Relaxed point defects in Ag2BaSiSe4 (I-42m)

Each is one defect in a periodic cell, named by the atoms that it adds and removes. Nearby atoms may have rearranged, and its site needn't be the most stable one. Unless it was free, the lattice is the bulk crystal's, which may come from another functional.

One Se vacancy (Ag12Ba6Se23Si6, charge +2), relaxed in r2SCAN:
47
Lattice="-7.0957 0 8.3561 -7.0957 0 -8.3561 -3.5478 -10.6435 -4.1781" pbc="T T T"
Se -9.325 -4.916 -7.154
Se -11.951 -9.276 -7.056
Ag -7.185 -3.65 -6.221
Ag -10.579 -7.018 -5.996
Ag -6.955 -10.561 -5.943
Se -8.395 -1.295 -5.582
Se -8.364 -8.388 -5.46
Se -12.843 -5.832 -5.357
Se -5.707 -5.722 -5.389
Ba -10.627 -3.567 -4.172
Ba -10.523 -10.602 -4.104
Si -14.222 -7.168 -4.126
Si -7.058 -7.055 -4.137
Si -7.442 -0.317 -3.865
Se -5.71 -8.455 -2.902
Se -8.432 -5.778 -2.863
Se -5.7 -1.234 -2.926
Se -12.97 -8.532 -2.794
Se -15.545 -5.847 -2.806
Ag -3.735 -6.808 -2.68
Ag -14.218 -3.548 -2.261
Ag -7.156 -3.51 -2.07
Ag -10.698 -7.127 -1.963
Ag -10.713 -0.011 -1.738
Se -9.263 -9.274 -1.253
Se -11.973 -4.865 -1.329
Se -4.944 -4.779 -1.332
Se -2.224 -2.204 -1.293
Se -9.295 -2.163 -1.179
Ba -14.119 -7.049 0.038
Ba -7.082 -7.035 -0.004
Si -10.666 -3.571 0.009
Si -3.569 -3.536 -0.024
Se -11.944 -9.308 1.232
Se -9.322 -4.882 1.291
Se -12.052 -2.253 1.281
Se -4.859 -2.253 1.331
Ag -10.399 -0.269 1.338
Ag -10.679 -7.089 1.997
Ag -3.604 -0.002 1.963
Ag -7.073 -3.627 2.185
Se -8.431 -8.403 2.85
Se -8.344 -1.353 2.851
Ba -10.586 -3.468 4.145
Si -7.052 -0.01 4.152
Se -5.729 -1.358 5.426
Ba -7.08 -0.007 8.209

One Ag vacancy (Ag11Ba6Se24Si6, charge -1), relaxed in r2SCAN:
47
Lattice="-7.0957 0 8.3561 -7.0957 0 -8.3561 -3.5478 -10.6435 -4.1781" pbc="T T T"
Ba -10.631 -10.613 -12.496
Se -9.322 -9.292 -9.685
Ba -7.148 -7.099 -8.384
Se -11.94 -9.337 -7.092
Se -9.339 -4.868 -7.106
Ag -14.188 -10.61 -6.277
Ag -10.648 -7.101 -6.287
Ag -7.113 -3.566 -6.268
Se -8.435 -8.428 -5.482
Se -12.834 -5.756 -5.463
Se -5.776 -5.783 -5.459
Se -8.408 -1.349 -5.463
Ba -10.647 -10.633 -4.18
Si -14.199 -7.053 -4.165
Si -7.09 -7.133 -4.167
Ba -10.613 -3.555 -4.176
Si -7.043 -0.008 -4.221
Ba -3.562 -3.609 -4.138
Se -12.864 -8.423 -2.92
Se -5.726 -8.395 -2.875
Se -15.546 -5.795 -2.853
Se -8.42 -5.79 -2.89
Se -5.774 -1.343 -2.884
Ag -7.056 -10.587 -2.335
Ag -14.213 -3.59 -2.322
Ag -10.654 -7.106 -2.082
Ag -3.569 -0.022 -2.07
Ag -7.092 -3.57 -1.895
Se -9.313 -9.314 -1.256
Se -11.966 -4.884 -1.293
Se -4.874 -4.886 -1.315
Se -9.31 -2.211 -1.269
Se -2.201 -2.205 -1.257
Si -10.654 -10.635 0.009
Ba -7.033 -7.106 -0.024
Si -10.646 -3.564 -0.003
Si -3.591 -3.539 -0.037
Se -11.974 -9.315 1.31
Se -9.288 -4.882 1.272
Se -11.958 -2.256 1.305
Se -4.844 -2.183 1.323
Ag -10.641 -7.082 2.038
Ag -7.084 -3.533 2.094
Ag -10.687 -0.004 2.284
Se -8.411 -8.399 2.884
Se -8.446 -1.321 2.902
Se -5.774 -1.339 5.468

One Ba vacancy (Ag12Ba5Se24Si6, charge -2), relaxed in r2SCAN:
47
Lattice="-7.0957 0 8.3561 -7.0957 0 -8.3561 -3.5478 -10.6435 -4.1781" pbc="T T T"
Se -9.288 -9.265 -9.477
Se -9.308 -4.875 -7.11
Se -11.992 -9.349 -6.985
Ag -10.631 -7.112 -6.33
Ag -7.13 -3.471 -6.29
Ag -7.012 -10.596 -6.237
Se -12.835 -5.738 -5.467
Se -8.415 -8.408 -5.431
Se -5.784 -5.735 -5.431
Se -8.435 -1.335 -5.363
Si -14.204 -7.097 -4.242
Ba -10.626 -3.534 -4.183
Si -7.071 -7.101 -4.129
Si -7.097 -0.001 -4.126
Se -12.865 -8.417 -2.942
Se -5.731 -8.438 -2.907
Se -15.477 -5.756 -2.901
Se -8.421 -5.749 -2.87
Se -5.731 -1.321 -2.847
Ag -14.316 -10.591 -2.158
Ag -3.496 -7.164 -2.129
Ag -10.666 -7.09 -2.067
Ag -14.186 -3.474 -2.105
Ag -7.087 -3.526 -2.101
Ag -10.771 -0.038 -2.035
Se -9.286 -9.319 -1.347
Se -11.977 -4.858 -1.278
Se -4.868 -4.922 -1.305
Se -2.188 -2.194 -1.277
Se -9.316 -2.21 -1.232
Si -10.652 -10.64 -0.074
Si -3.53 -3.543 -0.074
Ba -14.167 -7.086 0.007
Ba -7.078 -7.146 -0.002
Si -10.653 -3.545 0.048
Ba -7.085 -0.001 0.002
Se -11.972 -9.297 1.177
Se -9.314 -4.934 1.272
Se -11.968 -2.234 1.325
Se -4.856 -2.24 1.255
Ag -3.47 -0.031 2.007
Ag -10.704 -7.156 2.137
Ag -7.125 -3.527 2.059
Se -8.465 -1.301 2.81
Se -8.451 -8.423 2.881
Ba -10.623 -3.547 4.189
Se -5.755 -1.362 5.303

One Si vacancy (Ag12Ba6Se24Si5, charge -4), relaxed in r2SCAN:
47
Lattice="-7.0957 0 8.3561 -7.0957 0 -8.3561 -3.5478 -10.6435 -4.1781" pbc="T T T"
Ag -10.5 -7.207 -9.866
Se -9.203 -9.336 -9.412
Ba -7.102 -0.01 -7.863
Se -12.088 -9.303 -7.197
Se -9.366 -4.991 -7.056
Ag -10.759 -7.189 -6.816
Ag -14.218 -10.49 -6.424
Ag -7.174 -3.484 -5.989
Se -8.349 -8.406 -5.522
Se -12.943 -5.66 -5.507
Se -5.764 -5.73 -5.431
Se -8.541 -1.422 -5.337
Ba -10.642 -3.507 -4.265
Si -7.085 -7.113 -4.171
Si -14.204 -6.999 -4.187
Ba -3.54 -3.471 -4.1
Se -12.762 -8.356 -3.042
Se -5.668 -1.419 -3.023
Se -8.394 -5.74 -2.881
Se -5.822 -8.407 -2.816
Se -15.455 -5.677 -2.845
Ag -7.036 -3.476 -2.398
Ag -10.607 -7.053 -2.255
Ag -3.592 -0.133 -2.19
Ag -14.119 -3.494 -2.114
Ag -14.199 -10.496 -1.928
Se -4.801 -4.992 -1.361
Se -9.388 -2.239 -1.355
Se -9.31 -9.321 -1.341
Se -11.982 -4.894 -1.277
Se -2.102 -2.255 -1.137
Ba -7.106 0 -0.459
Ba -14.189 -7.175 -0.058
Si -10.643 -10.611 -0.027
Si -3.546 -3.628 -0.025
Si -10.657 -3.545 -0.018
Ba -7.08 -7.169 0.08
Se -4.971 -2.282 1.137
Se -9.333 -4.896 1.247
Se -11.96 -9.355 1.337
Se -11.91 -2.253 1.353
Ag -7.193 -3.489 2.015
Ag -10.702 -7.091 2.221
Ag -3.532 -0.134 2.208
Se -8.431 -1.253 2.823
Se -8.55 -8.371 3.046
Se -5.75 -1.276 5.445

One interstitial Ag atom (Ag13Ba6Se24Si6, charge +1), relaxed in r2SCAN:
49
Lattice="-7.0957 0 8.3561 -7.0957 0 -8.3561 -3.5478 -10.6435 -4.1781" pbc="T T T"
Se -9.303 -9.345 -9.641
Ag -14.173 -10.622 -8.332
Se -12.004 -9.373 -7.071
Se -9.276 -4.909 -7.118
Ag -10.673 -7.107 -6.816
Ag -7.154 -3.6 -5.766
Se -8.46 -8.442 -5.515
Se -12.82 -5.806 -5.457
Se -5.754 -5.806 -5.466
Se -8.473 -1.324 -5.478
Ba -17.733 -10.634 -4.175
Si -14.162 -7.131 -4.168
Si -7.114 -7.129 -4.212
Ba -10.627 -3.7 -4.183
Si -7.082 -0.034 -4.191
Se -12.811 -8.467 -2.886
Se -5.782 -8.446 -2.908
Se -15.494 -5.829 -2.864
Se -8.436 -5.825 -2.88
Se -5.771 -1.373 -2.905
Ag -7.116 -3.595 -2.678
Ag -14.179 -3.585 -2.602
Ag -10.659 -7.117 -1.576
Ag -3.586 -0.043 -1.638
Ag -3.564 -7.128 -1.53
Se -4.845 -4.867 -1.363
Se -9.236 -9.344 -1.254
Se -12 -4.879 -1.284
Se -9.308 -2.269 -1.265
Se -2.159 -2.229 -1.31
Ag -10.676 -0.057 -1.282
Ba -14.168 -7.133 -0.002
Ba -7.079 -6.95 0
Si -10.673 -3.57 0.019
Si -3.507 -3.572 -0.044
Ba -7.079 -0.066 -0.007
Se -11.947 -9.367 1.308
Se -9.334 -4.891 1.318
Se -4.843 -2.287 1.285
Se -11.994 -2.247 1.335
Ag -3.587 -0.022 1.324
Ag -10.668 -7.116 1.548
Ag -10.649 -0.026 1.661
Ag -7.117 -3.606 2.659
Se -8.391 -8.431 2.864
Se -8.394 -1.339 2.859
Ba -10.623 -3.586 4.173
Si -7.086 -0.028 4.173
Se -5.701 -1.35 5.444

One interstitial Ba atom (Ag12Ba7Se24Si6, charge +2), loosely relaxed in r2SCAN:
49
Lattice="-7.0957 0 8.3561 -7.0957 0 -8.3561 -3.5478 -10.6435 -4.1781" pbc="T T T"
Se -9.237 -9.296 -9.625
Ba -14.167 -10.641 -8.378
Se -11.711 -9.317 -6.958
Se -9.184 -4.874 -7.029
Ag -10.6 -7.006 -6.828
Ag -6.943 -3.725 -5.732
Se -12.871 -5.814 -5.499
Se -8.17 -1.421 -5.487
Se -5.638 -5.943 -5.359
Se -8.368 -8.533 -5.319
Ag -14.149 -10.59 -4.987
Si -14.238 -7.201 -4.298
Ba -3.571 -10.557 -4.168
Ba -10.631 -3.916 -4.183
Si -6.912 -0.045 -4.152
Si -7.037 -7.177 -4.063
Ag -7.402 -10.432 -3.413
Se -12.901 -8.554 -3.049
Se -15.601 -5.957 -2.977
Se -8.377 -5.797 -2.83
Se -5.645 -1.386 -2.829
Ag -7.085 -3.559 -2.687
Se -5.791 -8.475 -2.625
Ag -14.338 -3.714 -2.647
Ag -3.442 -0.083 -1.99
Ag -3.574 -7.064 -1.481
Ag -10.756 -7.046 -1.535
Se -9.457 -2.189 -1.473
Se -9.53 -9.305 -1.407
Se -12.095 -4.866 -1.356
Se -4.791 -4.76 -1.239
Se -2.072 -2.236 -1.225
Si -10.75 -3.515 -0.099
Ba -14.179 -7.122 -0.001
Ba -7.084 -6.718 -0.002
Ba -7.131 -0.204 -0.017
Si -3.422 -3.494 0.072
Se -9.381 -4.782 1.212
Se -12.063 -2.233 1.224
Se -12.005 -9.312 1.265
Ag -10.637 -7.059 1.493
Se -4.688 -2.17 1.471
Ag -10.719 -0.07 1.975
Se -8.391 -8.475 2.606
Ag -7.1 -3.585 2.663
Se -8.514 -1.388 2.809
Si -7.244 -0.047 4.123
Ba -10.622 -3.613 4.176
Se -5.985 -1.423 5.459

Ag in place of one Ba atom (Ag13Ba5Se24Si6, charge -1), relaxed in r2SCAN:
48
Lattice="-7.0957 0 8.3561 -7.0957 0 -8.3561 -3.5478 -10.6435 -4.1781" pbc="T T T"
Se -9.241 -9.208 -9.53
Si -10.568 -10.599 -8.341
Ag -7.184 -2.062 -8.109
Se -9.331 -4.87 -7.063
Se -11.986 -9.369 -7.043
Ag -10.693 -7.118 -6.846
Ag -6.879 -10.44 -5.634
Ag -7.209 -3.622 -5.599
Se -8.423 -8.317 -5.46
Se -12.832 -5.676 -5.502
Se -8.338 -1.272 -5.497
Se -5.711 -5.738 -5.438
Si -14.179 -7.041 -4.254
Ba -10.631 -10.583 -4.206
Ba -10.629 -3.46 -4.198
Si -7.063 -7.052 -4.132
Se -12.843 -8.362 -2.959
Se -5.712 -8.403 -2.916
Se -15.509 -5.752 -2.902
Se -8.391 -5.695 -2.853
Se -5.669 -1.274 -2.866
Ag -14.491 -10.406 -2.745
Ag -14.197 -3.525 -2.601
Ag -7.117 -3.433 -2.62
Ag -3.622 -7.105 -1.584
Ag -10.667 -7.099 -1.534
Ag -11.032 -0.107 -1.465
Se -11.941 -4.816 -1.369
Se -9.283 -9.3 -1.335
Se -4.854 -4.805 -1.345
Se -2.174 -2.166 -1.259
Se -9.308 -2.126 -1.322
Si -10.686 -10.602 -0.082
Si -10.605 -3.507 -0.065
Ba -7.059 -7.098 -0.023
Ba -14.145 -7.049 -0.005
Si -3.547 -3.519 -0.006
Se -11.971 -9.271 1.218
Se -9.305 -4.838 1.25
Se -11.917 -2.179 1.277
Se -4.847 -2.181 1.296
Ag -10.592 -7.101 1.541
Ag -3.434 0 1.521
Ag -7.132 -3.466 2.676
Se -8.426 -8.339 2.823
Se -8.491 -1.241 2.771
Ba -10.613 -3.516 4.157
Se -5.792 -1.327 5.325

Ba in place of one Ag atom (Ag11Ba7Se24Si6, charge +1), loosely relaxed in r2SCAN:
48
Lattice="-7.0957 0 8.3561 -7.0957 0 -8.3561 -3.5478 -10.6435 -4.1781" pbc="T T T"
Se -9.006 -9.635 -9.682
Ba -10.631 -7.068 -9.526
Se -11.87 -9.236 -7.244
Se -9.399 -4.953 -7.23
Ag -14.136 -10.443 -6.373
Ag -7.222 -3.623 -6.273
Ag -10.598 -7.121 -5.808
Se -8.358 -8.417 -5.551
Se -12.851 -5.839 -5.52
Se -8.416 -1.358 -5.49
Se -5.743 -5.73 -5.412
Si -14.198 -7.107 -4.185
Si -7.082 -7.099 -4.195
Ba -10.656 -3.536 -4.206
Ba -3.574 -3.487 -4.178
Si -7.005 -0.089 -4.236
Se -12.878 -8.497 -2.954
Se -5.784 -8.441 -2.902
Se -8.464 -5.79 -2.948
Se -15.426 -5.706 -2.878
Se -5.819 -1.382 -2.828
Ag -10.703 -7.112 -2.253
Ag -14.138 -3.464 -2.229
Ag -7.442 -3.462 -2.206
Ag -7.098 -10.583 -2.097
Ag -3.577 -0.067 -2.099
Se -11.92 -4.871 -1.378
Se -9.377 -9.292 -1.314
Se -5.192 -4.553 -1.282
Se -2.215 -2.22 -1.29
Se -9.422 -2.074 -1.249
Ba -13.9 -7.111 0.003
Ba -7.357 -7.076 0.004
Si -10.684 -3.53 -0.031
Si -3.634 -3.457 -0.024
Ba -14.181 -0.07 -0.007
Ba -7.061 -0.022 -0.017
Se -11.943 -9.371 1.337
Se -9.339 -4.818 1.287
Se -12.059 -2.308 1.271
Se -4.828 -2.148 1.384
Ag -10.417 -0.265 1.934
Ag -10.681 -7.068 2.027
Ag -7.023 -3.615 2.021
Se -8.499 -8.399 2.932
Se -8.326 -1.432 2.922
Si -7.075 -0.014 4.182
Se -5.683 -1.282 5.452

Si in place of one Se atom (Ag12Ba6Se23Si7, charge -2), relaxed in r2SCAN:
48
Lattice="-7.0957 0 8.3561 -7.0957 0 -8.3561 -3.5478 -10.6435 -4.1781" pbc="T T T"
Ba -10.636 -10.621 -12.379
Ag -10.351 -7.217 -10.131
Si -9.27 -9.311 -9.382
Ag -7.595 -10.044 -7.504
Ag -10.015 -7.681 -7.413
Se -9.353 -4.935 -6.991
Se -12.103 -9.453 -6.95
Ag -7.141 -3.553 -6.335
Se -12.828 -5.765 -5.552
Se -8.38 -8.436 -5.352
Se -8.537 -1.412 -5.415
Se -5.743 -5.737 -5.334
Ba -10.616 -10.618 -4.178
Si -14.166 -7.013 -4.222
Ba -10.661 -3.589 -4.18
Si -7.073 -7.114 -4.091
Ba -3.551 -3.476 -4.103
Si -7.168 -0.078 -4.128
Se -12.807 -8.358 -2.974
Se -15.468 -5.678 -2.93
Se -5.73 -8.403 -2.781
Se -8.416 -5.777 -2.807
Se -5.88 -1.466 -2.779
Ag -7.124 -10.638 -2.159
Ag -10.652 -7.081 -2.081
Ag -7.093 -3.651 -2.073
Ag -14.228 -3.499 -1.995
Ag -10.786 -0.021 -1.984
Ag -14.33 -10.414 -1.894
Se -4.776 -4.961 -1.297
Se -11.939 -4.801 -1.323
Se -9.32 -9.288 -1.221
Se -9.327 -2.195 -1.192
Se -2.221 -2.181 -1.245
Si -10.684 -10.634 0.008
Ba -14.022 -6.925 -0.033
Si -3.494 -3.582 0
Ba -7.036 -7.119 0.058
Si -10.651 -3.528 0.057
Se -9.348 -4.9 1.32
Se -4.869 -2.253 1.269
Se -12.003 -9.403 1.395
Se -11.971 -2.229 1.373
Ag -10.724 -7.132 2.084
Ag -7.12 -3.547 2.229
Se -8.454 -1.272 2.823
Se -8.47 -8.372 2.935
Se -5.793 -1.347 5.428
